Relaxed structures from a DFT study of the W-terminated WC-type WC(0001) / hcp Ru(0001) junction

They can include metastable forms and reference structures, such as a clean host or a free molecule. Learned potentials proposed many of the starting structures, and made any amorphous part.

One of the parted halves (Ru80), relaxed in r2SCAN with the first 32 atoms held:
80
Lattice="10.6593 0 0 -5.3297 9.2312 0 0 0 33" pbc="T T F"
Ru 1.128 1.479 23.674
Ru 3.793 1.479 23.674
Ru 6.458 1.479 23.674
Ru 9.123 1.479 23.674
Ru -0.204 3.787 23.674
Ru 2.461 3.787 23.674
Ru 5.125 3.787 23.674
Ru 7.79 3.787 23.674
Ru -1.537 6.095 23.674
Ru 1.128 6.095 23.674
Ru 3.793 6.095 23.674
Ru 6.458 6.095 23.674
Ru -2.869 8.403 23.674
Ru -0.204 8.403 23.674
Ru 2.461 8.403 23.674
Ru 5.125 8.403 23.674
Ru -0.204 0.71 25.822
Ru 2.461 0.71 25.822
Ru 5.125 0.71 25.822
Ru 7.79 0.71 25.822
Ru -1.537 3.018 25.822
Ru 1.128 3.018 25.822
Ru 3.793 3.018 25.822
Ru 6.458 3.018 25.822
Ru -2.869 5.326 25.822
Ru -0.204 5.326 25.822
Ru 2.461 5.326 25.822
Ru 5.125 5.326 25.822
Ru -4.201 7.634 25.822
Ru -1.537 7.634 25.822
Ru 1.128 7.634 25.822
Ru 3.793 7.634 25.822
Ru -0.204 0.709 17.288
Ru 2.461 0.709 17.288
Ru 5.126 0.709 17.288
Ru 7.79 0.709 17.288
Ru -1.537 3.017 17.288
Ru 1.128 3.018 17.288
Ru 3.793 3.017 17.288
Ru 6.458 3.017 17.288
Ru -2.869 5.324 17.288
Ru -0.204 5.324 17.288
Ru 2.461 5.324 17.288
Ru 5.125 5.325 17.288
Ru -4.201 7.633 17.288
Ru -1.536 7.633 17.288
Ru 1.128 7.632 17.288
Ru 3.792 7.632 17.288
Ru 1.128 1.48 19.364
Ru 3.793 1.479 19.363
Ru 6.458 1.479 19.364
Ru 9.123 1.479 19.363
Ru -0.204 3.787 19.364
Ru 2.461 3.787 19.364
Ru 5.125 3.787 19.363
Ru 7.79 3.787 19.364
Ru -1.536 6.095 19.364
Ru 1.128 6.095 19.363
Ru 3.793 6.095 19.364
Ru 6.458 6.095 19.363
Ru -2.869 8.403 19.364
Ru -0.204 8.403 19.364
Ru 2.461 8.403 19.363
Ru 5.126 8.403 19.363
Ru -0.205 0.709 21.526
Ru 2.46 0.709 21.526
Ru 5.125 0.709 21.526
Ru 7.79 0.709 21.526
Ru -1.537 3.017 21.527
Ru 1.128 3.017 21.527
Ru 3.793 3.017 21.526
Ru 6.457 3.017 21.526
Ru -2.87 5.325 21.526
Ru -0.205 5.325 21.526
Ru 2.46 5.325 21.527
Ru 5.125 5.325 21.526
Ru -4.202 7.632 21.526
Ru -1.537 7.632 21.526
Ru 1.128 7.632 21.526
Ru 3.793 7.632 21.526
